Relaxed crystal structures

Zr5Sn4 (P63/mcm), relaxed in LDA:
{"group": "P6_3/mcm", "cell": {"a": 8.666, "c": 5.843}, "sites": [["Zr", "4d", "1/3", "2/3", 0], ["Zr", "6g", 0.2811, 0, 0.25], ["Sn", "6g", 0.6145, 0, 0.25], ["Sn", "2b", 0, 0, 0]]}

Zr5Pb4 (P63/mcm), relaxed in r2SCAN:
{"group": "P6_3/mcm", "cell": {"a": 8.951, "c": 6.058}, "sites": [["Zr", "4d", "1/3", "2/3", 0], ["Zr", "6g", 0.2816, 0, 0.25], ["Pb", "6g", 0.6146, 0, 0.25], ["Pb", "2b", 0, 0, 0]]}

Zr5As4 (P63/mcm), relaxed in r2SCAN:
{"group": "P6_3/mcm", "cell": {"a": 8.288, "c": 5.707}, "sites": [["Zr", "4d", "1/3", "2/3", 0], ["Zr", "6g", 0.2739, 0, 0.25], ["As", "6g", 0.607, 0, 0.25], ["As", "2b", 0, 0, 0]]}

Zr20Ge16O (C2/m), no spin, relaxed in r2SCAN:
{"group": "C2/m", "cell": {"a": 8.297, "b": 14.369, "c": 11.654, "beta": 91.37}, "sites": [["Zr", "4g", 0, 0.3438, 0], ["Zr", "4h", 0, 0.3333, 0.5], ["Zr", "4i", 0.2667, 0, 0.3873], ["Zr", "4i", 0.2833, 0, 0.8731], ["Zr", "8j", 0.0046, 0.331, 0.7488], ["Zr", "8j", 0.1281, 0.1352, 0.1286], ["Zr", "8j", 0.1376, 0.1357, 0.6258], ["Ge", "2a", 0, 0, 0], ["Ge", "2c", 0, 0, 0.5], ["Ge", "4i", 0.0015, 0, 0.7467], ["Ge", "4i", 0.3736, 0, 0.1609], ["Ge", "4i", 0.395, 0, 0.6252], ["Ge", "8j", 0.1932, 0.1957, 0.3783], ["Ge", "8j", 0.2012, 0.1954, 0.8781], ["O", "2b", 0, 0.5, 0]]}

Zr5Si4 (P63/mcm), relaxed in r2SCAN:
{"group": "P6_3/mcm", "cell": {"a": 8.221, "c": 5.653}, "sites": [["Zr", "4d", "1/3", "2/3", 0], ["Zr", "6g", 0.2696, 0, 0.25], ["Si", "6g", 0.6073, 0, 0.25], ["Si", "2b", 0, 0, 0]]}

Zr5Ge4 (P63/mcm), relaxed in LDA:
{"group": "P6_3/mcm", "cell": {"a": 8.192, "c": 5.607}, "sites": [["Zr", "4d", "1/3", "2/3", 0], ["Zr", "6g", 0.2733, 0, 0.25], ["Ge", "6g", 0.6106, 0, 0.25], ["Ge", "2b", 0, 0, 0]]}

Zr5Ge4 (Cmce), relaxed in r2SCAN:
{"group": "Cmce", "cell": {"a": 13.676, "b": 7.22, "c": 7.198}, "sites": [["Zr", "4a", 0, 0, 0], ["Zr", "16g", 0.1371, 0.3316, 0.8329], ["Ge", "8f", 0, 0.8701, 0.3702], ["Ge", "8d", 0.2037, 0, 0]]}
